Relaxed structures from a DFT study of interstitial N in SiO2 (P3221)

They can include metastable forms and reference structures, such as a clean host or a free molecule. Learned potentials proposed many of the starting structures, and made any amorphous part.

A periodic cell (NO96Si48, charge +1), relaxed in r2SCAN:
145
Lattice="-12.2978 4.2601 0 -2.4596 -12.7802 0 7.3787 4.2601 10.8319" pbc="T T T"
Si -1.172 -1.973 0.002
Si -8.54 2.236 0.014
O -11.652 -4.802 0.392
O -4.623 -10.282 0.634
O -2.173 -6.02 0.598
O -4.628 -1.767 0.64
O -12.006 2.525 0.642
O -7.095 -6.008 0.679
N -12.07 -5.887 0.729
O -9.526 -1.697 0.677
O -7.083 2.478 0.654
O -9.567 -6.798 1.076
O -11.999 -2.449 1.104
O -2.214 -11.11 1.197
O -4.625 -6.74 1.171
O -7.085 -2.523 1.159
O -2.167 -2.484 1.168
O -9.554 1.751 1.175
O -4.615 1.769 1.178
Si -3.688 -10.795 1.842
Si -6.076 -6.517 1.833
Si -1.167 -6.506 1.76
Si -8.529 -2.256 1.819
Si -3.633 -2.271 1.809
Si -11.021 1.982 1.803
Si -6.077 1.99 1.82
Si -10.869 -6.646 1.963
O -11.524 -8.005 2.438
O -1.65 -7.929 2.368
O -4.147 -3.664 2.44
O 0.739 -3.662 2.425
O -9.092 -3.647 2.431
O -6.591 -7.911 2.459
O -6.584 0.606 2.466
O -1.755 0.614 2.473
O -3.537 -9.659 2.968
O -6.018 -5.407 3.004
O -1.121 -5.421 2.952
O -8.437 -1.172 3.012
O -3.589 -1.172 2.997
O 1.338 -1.18 2.994
O -6.027 3.128 2.97
O -10.845 -5.499 3.062
Si -7.538 -8.521 3.619
Si -2.578 -8.507 3.57
Si -9.959 -4.255 3.645
Si -5.069 -4.259 3.627
Si -0.184 -4.276 3.602
Si -7.512 -0.009 3.638
Si -2.667 -0.024 3.647
Si -10.02 4.204 3.646
O -8.482 -7.351 4.226
O -3.497 -7.347 4.199
O -10.977 -3.164 4.239
O 1.396 1.158 4.221
O -5.994 -3.106 4.274
O -1.111 -3.136 4.265
O -8.455 1.14 4.266
O -3.597 1.122 4.293
O -1.622 -9.117 4.72
O 0.763 -4.906 4.748
O -4.129 -4.871 4.791
O -9.007 -4.839 4.804
O -6.576 -0.602 4.812
O -1.689 -0.627 4.782
O -9.065 3.629 4.803
O -4.166 3.639 4.797
Si -3.585 -6.262 5.396
Si 1.286 -6.283 5.393
Si -8.509 -6.25 5.418
Si -6.055 -1.991 5.441
Si -1.145 -2.005 5.42
Si -8.516 2.248 5.439
Si -3.629 2.26 5.442
Si 1.34 2.285 5.387
O -7.035 -6.034 6.027
O -2.132 -6.022 6.048
O -9.521 -1.814 5.97
O 0.333 -1.771 6.025
O -2.15 2.504 6.038
O 2.803 2.508 6.024
O -4.595 -1.752 6.084
O -7.057 2.507 6.072
O -4.584 -6.811 6.546
O 0.331 1.801 6.546
O 0.321 -6.762 6.596
O -7.059 -2.484 6.613
O -2.123 -2.476 6.62
O 2.788 -2.511 6.609
O -4.602 1.772 6.636
O -7.048 6.031 6.584
Si -6.04 -6.555 7.186
Si -1.145 -6.523 7.226
Si -8.553 -2.262 7.179
Si 1.314 -2.262 7.215
Si -3.584 -2.228 7.247
Si -1.13 2.015 7.191
Si 3.78 2.005 7.213
Si -6.069 2.015 7.255
O 0.794 -3.652 7.844
O -1.614 0.604 7.812
O 3.236 0.624 7.843
O -4.145 4.866 7.833
O -1.673 -7.903 7.868
O 3.241 -7.888 7.868
O -4.096 -3.613 7.902
O -6.606 0.632 7.899
O 3.733 -5.353 8.301
O -5.953 -5.433 8.352
O -1.091 -5.399 8.388
O -3.532 -1.098 8.413
O 1.359 -1.136 8.375
O -6.015 3.128 8.424
O -1.081 3.113 8.375
O 3.832 3.121 8.38
Si 2.293 -8.505 9.024
Si -5.026 -4.306 9.011
Si -0.143 -4.256 9.01
Si -7.639 0.031 8.977
Si 2.291 0.021 9.008
Si -2.56 0.059 8.994
Si -5.078 4.297 9.024
Si -0.155 4.26 9.027
O -1.067 -3.081 9.627
O 3.755 -3.085 9.645
O 1.35 1.168 9.639
O -3.44 1.272 9.6
O -6.014 5.451 9.648
O 1.349 -7.36 9.656
O -5.996 -3.174 9.671
O -1.106 5.403 9.66
O -4.128 -4.88 10.217
O 0.771 -4.859 10.2
O -6.78 -0.686 10.168
O -1.664 -0.582 10.187
O 3.213 -0.582 10.192
O -4.121 3.73 10.199
O 0.763 3.655 10.211
O 5.689 3.681 10.204
Si 1.284 -6.251 10.828
Si -6.32 -2.079 10.764
Si -1.128 -1.975 10.791
Si 3.729 -1.97 10.82
Si -3.578 2.344 10.807
Si 1.291 2.262 10.829

A periodic cell (NO96Si48, net moment 1 μB), relaxed in r2SCAN:
145
Lattice="-12.2978 4.2601 0 -2.4596 -12.7802 0 7.3787 4.2601 10.8319" pbc="T T T"
Si -6.101 -10.51 -0.001
Si -6.084 -1.993 0.004
Si -1.162 -1.971 0.005
Si -8.55 2.253 -0.001
O -11.529 -4.861 0.306
O -4.644 -10.271 0.649
O -7.052 -6.024 0.634
O -2.159 -6.01 0.602
O -4.622 -1.754 0.643
O -7.093 2.495 0.644
N -12.063 -5.995 0.711
O -9.502 -1.69 0.672
O -12.003 2.528 0.655
O -2.239 -11.178 1.144
O -11.975 -2.385 1.122
O -9.506 -6.752 1.152
O -4.602 -6.752 1.185
O -7.07 -2.514 1.174
O -2.164 -2.482 1.167
O -9.551 1.739 1.159
O -4.634 1.759 1.165
Si -3.664 -10.814 1.812
Si -6.069 -6.523 1.814
Si -1.144 -6.495 1.762
Si -8.526 -2.259 1.823
Si -3.629 -2.268 1.81
Si -11.005 1.992 1.808
Si -6.091 2 1.81
Si -10.925 -6.593 1.888
O -1.634 -7.906 2.38
O -4.145 -3.664 2.43
O -9.079 -3.646 2.436
O 0.752 -3.648 2.436
O -11.451 -7.999 2.462
O -6.592 -7.909 2.453
O -6.604 0.615 2.455
O -1.771 0.615 2.468
O -3.497 -9.678 2.944
O -6.02 -5.407 2.984
O -1.124 -5.403 2.957
O -8.439 -1.172 3.017
O -3.587 -1.178 3.004
O 1.383 -1.171 2.993
O -6.024 3.126 2.969
O -10.856 -5.501 3.07
Si -7.539 -8.517 3.614
Si -2.558 -8.518 3.558
Si -9.973 -4.272 3.628
Si -5.067 -4.268 3.614
Si -0.178 -4.268 3.603
Si -7.514 -0.008 3.636
Si -2.668 -0.021 3.647
Si -9.966 4.222 3.632
O -8.472 -7.358 4.242
O -3.499 -7.376 4.198
O -10.961 -3.153 4.239
O 1.419 1.151 4.221
O -5.984 -3.115 4.27
O -1.103 -3.124 4.263
O -8.45 1.136 4.281
O -3.606 1.115 4.299
O -1.613 -9.121 4.722
O -4.124 -4.892 4.769
O 0.767 -4.899 4.753
O -9.009 -4.834 4.799
O -6.561 -0.606 4.795
O -1.693 -0.623 4.785
O -9.055 3.627 4.824
O -4.16 3.635 4.785
Si -3.586 -6.282 5.383
Si 1.296 -6.28 5.391
Si -8.51 -6.24 5.413
Si -6.049 -1.995 5.434
Si -1.149 -2 5.425
Si -3.631 2.26 5.442
Si 1.346 2.276 5.382
Si -8.52 2.243 5.455
O -7.035 -6.02 6.021
O -2.135 -6.036 6.041
O -9.521 -1.798 5.986
O 0.324 -1.762 6.037
O -2.152 2.504 6.035
O 2.797 2.506 6.044
O -4.592 -1.754 6.079
O -7.066 2.489 6.106
O -4.589 -6.817 6.534
O 0.325 1.793 6.534
O 0.323 -6.755 6.592
O -7.062 -2.485 6.596
O -2.13 -2.491 6.611
O 2.773 -2.524 6.611
O -4.604 1.778 6.636
O -7.044 6.041 6.588
Si -6.042 -6.549 7.179
Si -1.143 -6.521 7.221
Si -8.544 -2.254 7.187
Si 1.305 -2.257 7.224
Si -1.133 2.006 7.189
Si 3.786 2.007 7.22
Si -3.586 -2.228 7.252
Si -6.064 2.003 7.279
O -1.622 0.605 7.812
O -4.154 4.868 7.817
O -1.657 -7.903 7.87
O 3.242 -7.885 7.865
O -4.107 -3.61 7.901
O 0.771 -3.635 7.863
O -6.58 0.619 7.927
O 3.257 0.626 7.863
O -5.952 -5.437 8.345
O 3.755 -5.351 8.309
O -1.101 -5.394 8.38
O -3.52 -1.088 8.394
O 1.368 -1.124 8.374
O -6.003 3.125 8.441
O -1.07 3.118 8.362
O 3.837 3.126 8.386
Si 2.302 -8.5 9.026
Si -5.063 -4.277 9.013
Si -0.17 -4.247 9.024
Si -7.603 0.007 9.018
Si 2.302 0.02 9.02
Si -2.56 0.057 9.018
Si -5.061 4.297 9.027
Si -0.151 4.264 9.023
O -6.067 -3.168 9.623
O 1.366 1.172 9.649
O -3.408 1.311 9.58
O -1.095 5.415 9.647
O 1.354 -7.359 9.657
O -1.102 -3.095 9.657
O 3.777 -3.091 9.651
O -6 5.451 9.653
O -4.16 -4.873 10.212
O 0.755 -4.863 10.199
O -6.774 -0.699 10.211
O -1.591 -0.572 10.154
O 3.216 -0.594 10.203
O -4.087 3.747 10.191
O 0.761 3.655 10.211
O 5.691 3.678 10.205
Si -6.226 -2.084 10.8
Si -1.134 -1.967 10.815
Si 3.746 -1.982 10.828
Si -3.561 2.35 10.808

A periodic cell (NO96Si48, charge -1), relaxed in r2SCAN:
145
Lattice="-12.2978 4.2601 0 -2.4596 -12.7802 0 7.3787 4.2601 10.8319" pbc="T T T"
Si -8.438 -6.263 0.005
Si -3.582 -6.294 0.032
Si -6.049 -1.991 0.007
Si -10.943 -1.846 0.025
N -11.807 -5.995 0.379
O -4.554 -10.351 0.606
O -6.939 -6.078 0.593
O -2.101 -6.09 0.627
O -4.586 -1.742 0.642
O -11.983 2.484 0.599
O -7.071 2.472 0.619
O -9.483 -1.607 0.685
O -2.06 -11.041 1.138
O -2.135 -2.514 1.141
O -4.587 1.779 1.148
O -4.525 -6.795 1.244
O -7.047 -2.46 1.186
O -11.913 -2.306 1.241
O -9.527 1.732 1.153
O -9.37 -6.731 1.254
Si -10.902 -6.489 1.73
Si -3.522 -10.793 1.774
Si -6.011 -6.544 1.821
Si -1.099 -6.485 1.836
Si -8.509 -2.2 1.82
Si -3.583 -2.246 1.801
Si -10.989 2.002 1.78
Si -6.052 2.004 1.783
O -11.54 -7.844 2.363
O -9.046 -3.589 2.431
O -6.553 0.62 2.442
O -6.548 -7.913 2.479
O -1.54 -7.881 2.524
O -4.12 -3.615 2.461
O 0.769 -3.611 2.466
O -1.587 0.632 2.48
O -3.477 -9.62 2.884
O -10.903 -5.395 2.932
O -3.491 -1.112 2.945
O 1.386 -1.112 2.914
O -5.993 3.127 2.944
O -5.988 -5.395 2.96
O -1.157 -5.333 2.977
O -8.425 -1.122 3.024
Si -9.989 4.31 3.547
Si -7.521 -8.521 3.616
Si -2.558 -8.514 3.613
Si -9.991 -4.238 3.566
Si -5.066 -4.245 3.611
Si -0.182 -4.221 3.621
Si -7.481 0.031 3.628
Si -2.573 0.033 3.615
O -8.473 -7.374 4.23
O -3.507 -7.353 4.212
O -10.954 -3.115 4.212
O -6.022 -3.11 4.243
O 1.342 1.144 4.23
O -3.531 1.181 4.215
O -1.089 -3.065 4.278
O -8.398 1.195 4.257
O -9.058 -4.854 4.742
O -9.046 3.69 4.712
O -1.757 -9.188 4.844
O -4.137 -4.868 4.777
O 0.747 -4.877 4.772
O -6.546 -0.587 4.79
O -1.696 -0.585 4.819
O -4.156 3.641 4.803
Si -3.612 -6.261 5.398
Si 1.277 -6.27 5.385
Si -8.564 -6.248 5.384
Si -6.063 -1.993 5.416
Si -3.64 2.243 5.436
Si -8.534 2.326 5.403
Si -1.173 -1.966 5.465
Si 1.19 2.181 5.468
O -7.109 -6.024 6.044
O -9.554 -1.783 6.011
O -4.599 -1.798 6.039
O -2.173 -6.014 6.082
O 0.289 -1.716 6.093
O -2.221 2.448 6.149
O 2.641 2.427 6.139
O -7.114 2.612 6.111
O -4.643 -6.801 6.519
O 2.739 -2.467 6.534
O -4.704 1.709 6.524
O -7.135 6.033 6.523
O 0.287 -6.791 6.552
O -7.088 -2.477 6.57
O -2.158 -2.509 6.617
O 0.176 1.6 6.58
Si -6.092 -6.56 7.18
Si -1.16 -6.549 7.224
Si -8.561 -2.266 7.189
Si -3.627 -2.272 7.249
Si 1.301 -2.249 7.23
Si -6.111 2.012 7.232
Si 3.729 1.968 7.232
Si -1.27 1.823 7.327
O -1.695 -7.937 7.84
O -9.067 -3.658 7.83
O -4.154 -3.693 7.829
O 0.779 -3.647 7.844
O -6.692 0.63 7.822
O -4.164 4.834 7.808
O 3.294 0.573 7.915
O -1.861 0.501 7.977
O 3.744 -5.394 8.34
O -6.005 -5.471 8.363
O -1.044 -5.45 8.403
O -3.656 -1.19 8.413
O 1.414 -1.174 8.428
O -1.056 3.021 8.417
O -5.969 3.072 8.447
O 3.83 3.097 8.385
Si 2.307 -8.531 9.008
Si -5.089 -4.302 8.996
Si -0.12 -4.283 9.031
Si -7.598 -0.011 8.994
Si -0.154 4.201 9.01
Si -5.066 4.276 9.03
Si 2.339 -0.028 9.076
Si -2.848 -0.09 9.337
O 1.366 -7.39 9.644
O -6.095 -3.199 9.606
O -3.423 1.451 9.591
O -6.037 5.442 9.594
O -1.064 -3.185 9.72
O 3.787 -3.13 9.676
O 1.411 1.131 9.696
O -1.086 5.357 9.65
O -6.668 -0.67 10.123
O -1.501 -0.643 10.138
O -4.154 -4.921 10.164
O 0.866 -4.884 10.166
O 0.823 3.646 10.177
O 5.701 3.658 10.187
O 3.263 -0.637 10.256
O -4.136 3.816 10.264
Si -6.037 -2.024 10.731
Si 1.351 -6.275 10.814
O -3.924 -0.438 10.787
Si 6.229 2.262 10.797
Si -1.154 6.484 10.806
